Relaxed structures: Pm-3n V3Ge(100) on P4/nmm BaZrN2(001)

4 cells of V3Ge(100) on 5 of BaZrN2(001), with [001] along [120]; the film is strained by −1.6% and −1.6% in the plane and +1.4% along its normal. The learned potential PET-MAD placed the film on the substrate, for up to three pairs of terminations. DFT then relaxed up to 6 Å on each side of the interface, with the rest of the substrate held and the rest of the film rigid, and the same atoms of each slab alone.

The interface (30 Ba, 20 Ge, 60 N, 60 V and 30 Zr atoms), relaxed in r2SCAN+rVV10:
200
Lattice="4.1627 8.3253 0 -8.3253 4.1627 0 0 0 50.4" pbc="T T F"
Ba -4.155 2.078 7.561
Ba 0.007 2.078 7.561
Ba -4.155 6.241 7.561
Ba 0.008 6.241 7.561
Ba -4.155 10.404 7.561
N -6.248 4.157 7.909
N -2.086 4.157 7.909
N 2.077 4.157 7.909
N -2.085 8.32 7.909
N 2.077 8.32 7.909
Zr -6.243 4.161 9.885
Zr -2.081 4.161 9.885
Zr -6.243 8.323 9.885
Zr -2.081 8.323 9.885
Zr 2.082 8.323 9.885
N -2.082 2.079 10.622
N -4.16 4.159 10.619
N 0.002 4.159 10.619
N -6.244 6.242 10.622
N -2.082 6.242 10.622
N 2.081 6.242 10.622
N -4.16 8.322 10.619
N 0.002 8.322 10.619
N -2.082 10.404 10.622
N -4.16 12.485 10.619
Zr -4.163 2.081 11.342
Zr 0 2.081 11.342
Zr -4.163 6.244 11.342
Zr 0 6.244 11.342
Zr -4.163 10.406 11.342
N -4.163 2.081 13.332
N 0 2.081 13.332
N -4.163 6.244 13.332
N 0 6.244 13.332
N -4.163 10.407 13.332
Ba -6.244 4.163 13.515
Ba -2.081 4.163 13.515
Ba 2.081 4.163 13.515
Ba -2.081 8.325 13.515
Ba 2.081 8.325 13.515
Ba -4.163 2.081 16.059
Ba 0 2.081 16.059
Ba -4.163 6.244 16.059
Ba 0 6.244 16.059
Ba -4.163 10.407 16.059
N -6.244 4.163 16.242
N -2.081 4.163 16.242
N 2.081 4.163 16.242
N -2.081 8.325 16.242
N 2.081 8.325 16.242
Zr -6.244 4.163 18.234
Zr -2.081 4.163 18.234
Zr 2.081 4.163 18.234
Zr -2.081 8.325 18.234
Zr 2.081 8.325 18.234
N 0 0 18.968
N -2.081 2.081 18.968
N -4.163 4.163 18.968
N 0 4.163 18.968
N -6.244 6.244 18.968
N -2.081 6.244 18.968
N 2.081 6.244 18.968
N -4.163 8.325 18.968
N 0 8.325 18.968
N -2.081 10.407 18.968
Zr -4.163 2.081 19.702
Zr 0 2.081 19.702
Zr -4.163 6.244 19.702
Zr 0 6.244 19.702
Zr -4.163 10.407 19.702
N -4.163 2.081 21.693
N 0 2.081 21.693
N -4.163 6.244 21.693
N 0 6.244 21.693
N -4.163 10.407 21.693
Ba -6.244 4.163 21.876
Ba -2.081 4.163 21.876
Ba 2.081 4.163 21.876
Ba -2.081 8.325 21.876
Ba 2.081 8.325 21.876
Ba -4.163 2.081 24.421
Ba 0 2.081 24.421
Ba -4.163 6.244 24.421
Ba 0 6.244 24.421
Ba -4.163 10.407 24.421
N -6.244 4.163 24.604
N -2.081 4.163 24.604
N 2.081 4.163 24.604
N -2.081 8.325 24.604
N 2.081 8.325 24.604
Zr -6.259 4.172 26.589
Zr -2.077 4.187 26.588
Zr 2.081 4.162 26.592
Zr -2.082 8.302 26.588
Zr 2.101 8.316 26.588
N -2.037 2.093 27.246
N -4.173 4.209 27.27
N 0.007 4.186 27.338
N 2.113 6.23 27.343
N -6.273 6.257 27.345
N -4.168 8.303 27.334
N 0.015 8.278 27.262
N -2.12 10.395 27.25
N -8.323 4.162 27.422
N -2.08 6.245 27.433
Zr -4.157 2.078 27.957
Zr -0.029 2.113 28.072
Zr -4.198 6.236 28.087
Zr 0.04 6.256 28.088
Zr -4.132 10.374 28.069
N -4.162 2.085 29.854
N -0.153 2.205 30.116
N -4.311 6.154 30.126
N 0.154 6.339 30.127
N -4.011 10.293 30.113
Ba -6.261 4.054 30.218
Ba 2.081 4.161 30.22
Ba -2.249 4.248 30.258
Ba -1.91 8.24 30.265
Ba 2.158 8.401 30.252
V -0.589 2.492 31.941
V -3.568 10.005 31.936
V -4.621 5.859 32.017
V 0.457 6.63 32.019
V -5.245 2.63 33.384
Ge -3.097 4.14 33.375
Ge -7.063 6.193 33.376
Ge 2.905 6.3 33.374
Ge -1.062 8.35 33.378
V 1.084 9.861 33.387
V -3.116 11.918 33.445
V -1.051 0.58 33.466
V 0.953 4.613 33.478
V -1.027 5.69 33.498
V -3.132 6.798 33.498
V -5.109 7.877 33.476
V -3.165 9.463 34.448
V -0.995 3.03 34.454
V -5.126 5.191 34.535
V 0.967 7.3 34.538
V -3.618 3.127 35.737
V -0.544 9.366 35.739
V 0.516 1.068 35.763
Ge -6.23 3.14 35.782
V -2.632 5.194 35.778
Ge -0.004 5.177 35.813
V 2.598 5.234 35.767
V -6.756 7.258 35.769
Ge -4.155 7.315 35.813
V -1.527 7.296 35.779
Ge 2.066 9.353 35.791
V -4.678 11.423 35.762
V -1.051 3.095 36.941
V -5.189 5.216 36.946
V 1.029 7.275 36.947
V -3.108 9.398 36.939
V -1.052 0.529 38.156
V -3.108 1.556 38.155
Ge 1.042 2.084 38.156
V -5.214 2.61 38.156
V -7.271 3.638 38.155
Ge -3.121 4.165 38.156
V 1.03 4.691 38.156
V -1.026 5.719 38.155
Ge 3.123 6.246 38.156
V -3.133 6.773 38.156
V -5.189 7.8 38.155
Ge -1.039 8.328 38.156
V -1.039 3.123 39.363
V -5.202 5.204 39.363
V 1.042 7.285 39.363
V -3.121 9.367 39.363
Ge -2.081 1.041 40.47
V 0.524 1.05 40.531
Ge -6.244 3.123 40.47
V -3.639 3.131 40.531
V 1.559 3.118 40.536
V -2.604 5.199 40.536
Ge 0 5.204 40.47
V 2.605 5.212 40.531
Ge -4.162 7.285 40.47
V -1.557 7.294 40.531
V 3.64 7.28 40.536
V -0.522 9.362 40.536
V -1.044 3.124 41.822
V -5.207 5.206 41.822
V 1.037 7.287 41.822
V -3.125 9.368 41.822
V 0.909 4.748 42.824
V -0.911 5.657 42.823
V -3.253 6.829 42.824
V -5.074 7.739 42.823
V 2.99 8.91 42.824
V 1.17 9.82 42.823
V -1.172 10.992 42.824
V -2.992 11.901 42.823
Ge 1.035 2.085 42.894
Ge -3.127 4.166 42.894
Ge 3.117 6.247 42.894
Ge -1.046 8.329 42.894

The strained slab of Pm-3n V3Ge(100) alone (20 Ge and 60 V atoms), relaxed in r2SCAN+rVV10:
80
Lattice="4.1627 8.3253 0 -8.3253 4.1627 0 0 0 24" pbc="T T F"
V -0.7 3.79 6.64
V -5.512 4.569 6.645
V 0.715 6.616 6.639
V -2.799 9.997 6.646
Ge -3.113 4.163 7.666
Ge -7.279 6.247 7.666
Ge -1.03 8.326 7.667
Ge -5.198 10.409 7.667
V -1.141 0.576 7.846
V -3.006 1.509 7.847
V -3.228 6.823 7.832
V -5.083 7.75 7.833
V -5.158 2.584 7.959
V -7.317 3.663 7.959
V 1.091 4.663 7.967
V -1.077 5.747 7.967
V -1.043 3.104 8.869
V -5.186 5.224 8.868
V 1.059 7.307 8.869
V -3.124 9.35 8.869
Ge -2.074 1.043 10.226
Ge -6.236 3.124 10.233
V -3.619 3.151 10.156
V -7.785 5.234 10.156
V -2.611 5.177 10.158
Ge 0.008 5.206 10.236
V -6.769 7.257 10.158
Ge -4.155 7.287 10.223
V -1.541 7.317 10.157
V -0.525 9.34 10.158
V -5.699 9.395 10.157
V -4.691 11.422 10.158
V -1.03 3.13 11.358
V -5.199 5.2 11.357
V 1.045 7.281 11.359
V -3.112 9.373 11.357
V -1.045 0.529 12.56
V -3.102 1.557 12.56
V -5.208 2.61 12.56
V -7.264 3.638 12.56
Ge -3.114 4.165 12.56
V 1.036 4.692 12.56
V -1.02 5.719 12.56
Ge -7.277 6.247 12.56
V -3.127 6.773 12.56
V -5.183 7.801 12.56
Ge -1.033 8.328 12.56
Ge -5.196 10.409 12.56
V -1.033 3.123 13.767
V -5.196 5.205 13.767
V 1.048 7.286 13.767
V -3.114 9.367 13.767
Ge -2.075 1.042 14.875
Ge -6.237 3.123 14.875
V -3.632 3.131 14.935
V -7.795 5.213 14.935
V -2.597 5.2 14.94
Ge 0.006 5.204 14.875
V -6.76 7.281 14.94
Ge -4.156 7.286 14.875
V -1.551 7.294 14.935
V -5.714 9.375 14.935
V -0.516 9.362 14.94
V -4.679 11.443 14.94
V -1.038 3.125 16.226
V -5.2 5.206 16.226
V 1.044 7.288 16.226
V -3.119 9.369 16.226
V -1.166 0.585 17.229
V -2.986 1.495 17.227
V -5.329 2.667 17.229
V -7.149 3.576 17.227
V 0.915 4.748 17.229
V -0.905 5.658 17.227
V -3.247 6.829 17.229
V -5.067 7.739 17.227
Ge 1.042 2.085 17.298
Ge -3.121 4.166 17.298
Ge 3.123 6.248 17.298
Ge -1.04 8.329 17.298

The interface (30 Ba, 20 Ge, 60 N, 60 V and 30 Zr atoms), relaxed in r2SCAN+rVV10:
200
Lattice="4.1627 8.3253 0 -8.3253 4.1627 0 0 0 50.4" pbc="T T F"
Ba -4.155 2.078 7.285
Ba 0.007 2.078 7.285
Ba -4.155 6.241 7.285
Ba 0.008 6.241 7.285
Ba -4.155 10.404 7.285
N -6.248 4.157 7.633
N -2.086 4.157 7.633
N 2.077 4.157 7.633
N -2.085 8.32 7.633
N 2.077 8.32 7.633
Zr -6.243 4.161 9.609
Zr -2.081 4.161 9.609
Zr -6.243 8.323 9.609
Zr -2.081 8.323 9.609
Zr 2.082 8.323 9.609
N -2.082 2.079 10.346
N -4.16 4.159 10.343
N 0.002 4.159 10.343
N -6.244 6.242 10.346
N -2.082 6.242 10.346
N 2.081 6.242 10.346
N -4.16 8.322 10.343
N 0.002 8.322 10.343
N -2.082 10.404 10.346
N -4.16 12.485 10.343
Zr -4.163 2.081 11.066
Zr 0 2.081 11.066
Zr -4.163 6.244 11.066
Zr 0 6.244 11.066
Zr -4.163 10.406 11.066
N -4.163 2.081 13.056
N 0 2.081 13.056
N -4.163 6.244 13.056
N 0 6.244 13.056
N -4.163 10.407 13.056
Ba -6.244 4.163 13.238
Ba -2.081 4.163 13.238
Ba 2.081 4.163 13.238
Ba -2.081 8.325 13.238
Ba 2.081 8.325 13.238
Ba -4.163 2.081 15.783
Ba 0 2.081 15.783
Ba -4.163 6.244 15.783
Ba 0 6.244 15.783
Ba -4.163 10.407 15.783
N -6.244 4.163 15.966
N -2.081 4.163 15.966
N 2.081 4.163 15.966
N -2.081 8.325 15.966
N 2.081 8.325 15.966
Zr -6.244 4.163 17.958
Zr -2.081 4.163 17.958
Zr 2.081 4.163 17.958
Zr -2.081 8.325 17.958
Zr 2.081 8.325 17.958
N 0 0 18.692
N -2.081 2.081 18.692
N -4.163 4.163 18.692
N 0 4.163 18.692
N -6.244 6.244 18.692
N -2.081 6.244 18.692
N 2.081 6.244 18.692
N -4.163 8.325 18.692
N 0 8.325 18.692
N -2.081 10.407 18.692
Zr -4.163 2.081 19.426
Zr 0 2.081 19.426
Zr -4.163 6.244 19.426
Zr 0 6.244 19.426
Zr -4.163 10.407 19.426
N -4.163 2.081 21.417
N 0 2.081 21.417
N -4.163 6.244 21.417
N 0 6.244 21.417
N -4.163 10.407 21.417
Ba -6.244 4.163 21.6
Ba -2.081 4.163 21.6
Ba 2.081 4.163 21.6
Ba -2.081 8.325 21.6
Ba 2.081 8.325 21.6
Ba -4.163 2.081 24.145
Ba 0 2.081 24.145
Ba -4.163 6.244 24.145
Ba 0 6.244 24.145
Ba -4.163 10.407 24.145
N -6.244 4.163 24.328
N -2.081 4.163 24.328
N 2.081 4.163 24.328
N -2.081 8.325 24.328
N 2.081 8.325 24.328
Zr -6.262 4.135 26.317
Zr -2.064 4.112 26.309
Zr -6.229 8.312 26.306
Zr -2.098 8.37 26.306
Zr 2.098 8.36 26.328
N -2.066 6.239 26.828
N -4.167 4.058 26.972
N -6.277 6.208 27.042
N 2.129 6.271 26.97
N 0 8.415 26.99
N 0.022 4.089 27.05
N -4.171 8.375 27.102
N -0.001 0.02 27.155
N -2.115 10.427 27.217
N -2.056 2.068 27.253
Zr -4.12 6.198 27.617
Zr 0.008 6.247 27.6
Zr 0.036 2.071 27.918
Zr -0.007 10.396 27.89
Zr -4.226 10.453 27.914
N -4.024 6.138 29.505
N -0.05 6.285 29.488
Ba -6.083 4.198 29.733
Ba -6.082 8.239 29.795
Ba -2.173 8.183 29.796
N 0.33 2.118 30.037
Ba -1.833 4.346 30.025
Ba 1.8 8.259 29.982
N -0.155 10.337 30.012
N -4.481 10.483 29.993
V -0.215 10.313 31.941
V 0.645 2.107 31.951
V -4.94 10.434 31.969
Ge 0.327 6.153 32.384
Ge -1.836 2.014 32.589
Ge -3.785 8.224 32.599
Ge -5.934 4.13 32.675
V 1.947 4.209 32.726
V -1.151 8.241 32.7
V 4.017 8.308 32.68
V -3.401 4.068 32.831
V -2.29 6.166 32.806
V 1.402 8.185 33.517
V -0.765 4.121 33.551
V -4.88 6.195 33.57
V -2.726 10.31 33.558
V -0.724 1.47 34.89
V -2.777 2.517 34.927
Ge 1.343 3.016 34.864
V -4.868 3.572 34.942
V -6.968 4.581 34.949
V 1.38 5.635 34.85
V -0.664 6.658 34.882
Ge 3.465 7.166 34.881
V -2.774 7.742 34.933
V -4.875 8.745 34.907
Ge -0.675 9.287 34.916
Ge -2.79 5.141 35.03
V 1.403 8.246 36.033
V -2.772 10.33 36.035
V -0.7 4.072 36.06
V -4.892 6.176 36.071
Ge -1.738 1.994 37.293
V 0.867 2.017 37.252
Ge -5.903 4.078 37.303
V -3.304 4.074 37.294
V 1.896 4.068 37.281
V -2.25 6.163 37.299
Ge 0.349 6.158 37.267
V 2.957 6.174 37.254
Ge -3.819 8.242 37.289
V -1.206 8.249 37.283
V 3.979 8.228 37.264
V -0.178 10.306 37.27
V -0.695 4.076 38.463
V -4.858 6.157 38.463
V 1.386 8.238 38.463
V -2.777 10.32 38.463
Ge 1.387 3.039 39.615
Ge -2.775 5.12 39.615
Ge 3.469 7.202 39.615
Ge -0.694 9.283 39.615
V -0.708 1.484 39.674
V -2.761 2.512 39.673
V -4.87 3.565 39.674
V -6.924 4.593 39.673
V 1.373 5.646 39.674
V -0.68 6.674 39.673
V -2.789 7.728 39.674
V -4.843 8.756 39.673
V -0.695 4.078 40.957
V -4.858 6.159 40.957
V 1.386 8.24 40.957
V -2.776 10.322 40.957
V 0.897 2.067 41.977
V 1.869 4.006 41.992
V -3.265 4.148 41.977
V -2.293 6.088 41.992
V 2.979 6.229 41.977
V 3.95 8.169 41.992
V -1.184 8.311 41.977
V -0.212 10.251 41.992
Ge -1.739 1.997 42.145
Ge -5.901 4.078 42.145
Ge 0.343 6.159 42.145
Ge -3.82 8.241 42.145
V -0.706 4.082 43.145
V -4.869 6.163 43.145
V 1.375 8.244 43.145
V -2.788 10.326 43.145

The strained slab of Pm-3n V3Ge(100) alone (20 Ge and 60 V atoms), relaxed in r2SCAN+rVV10:
80
Lattice="4.1627 8.3253 0 -8.3253 4.1627 0 0 0 24" pbc="T T F"
Ge -1.724 1.982 6.624
Ge -5.887 4.063 6.624
Ge 0.357 6.144 6.624
Ge -3.806 8.226 6.624
V 0.913 2.053 6.788
V 1.882 3.992 6.788
V -3.25 4.134 6.788
V -2.28 6.073 6.788
V 2.994 6.216 6.788
V 3.964 8.155 6.788
V -1.168 8.297 6.788
V -0.199 10.236 6.788
V -0.685 4.064 7.716
V -4.848 6.145 7.716
V 1.396 8.226 7.716
V -2.766 10.308 7.716
V -0.7 1.47 9.034
V -2.75 2.495 9.037
V -4.863 3.551 9.034
V -6.913 4.576 9.037
V 1.381 5.632 9.034
V -0.669 6.658 9.037
V -2.781 7.714 9.034
V -4.832 8.739 9.037
Ge 1.396 3.023 9.109
Ge -2.766 5.104 9.109
Ge 3.478 7.186 9.109
Ge -0.685 9.267 9.109
V -0.684 4.063 10.241
V -4.847 6.145 10.241
V 1.397 8.226 10.241
V -2.766 10.307 10.241
Ge -1.726 1.982 11.425
V 0.878 1.989 11.425
Ge -5.889 4.064 11.425
V -3.285 4.07 11.425
V 1.913 4.059 11.425
V -2.249 6.14 11.425
Ge 0.355 6.145 11.425
V 2.959 6.151 11.425
Ge -3.808 8.226 11.425
V -1.203 8.233 11.425
V 3.995 8.221 11.425
V -0.168 10.303 11.425
V -0.686 4.063 12.613
V -4.849 6.144 12.613
V 1.395 8.226 12.613
V -2.767 10.307 12.613
V -0.699 1.471 13.824
V -2.752 2.499 13.823
Ge 1.397 3.026 13.765
V -4.861 3.552 13.824
V -6.915 4.58 13.823
Ge -2.766 5.107 13.765
V 1.383 5.634 13.824
V -0.671 6.662 13.823
Ge 3.478 7.189 13.765
V -2.78 7.715 13.824
V -4.834 8.743 13.823
Ge -0.685 9.27 13.765
V -0.686 4.065 15.107
V -4.848 6.146 15.107
V 1.396 8.228 15.107
V -2.767 10.309 15.107
V 0.907 2.054 16.127
V 1.878 3.994 16.141
V -3.256 4.135 16.127
V -2.284 6.075 16.141
V 2.988 6.217 16.127
V 3.96 8.156 16.141
V -1.175 8.298 16.127
V -0.203 10.238 16.141
Ge -1.729 1.984 16.294
Ge -5.892 4.065 16.294
Ge 0.352 6.147 16.294
Ge -3.811 8.228 16.294
V -0.697 4.069 17.295
V -4.86 6.15 17.295
V 1.384 8.232 17.295
V -2.778 10.313 17.295
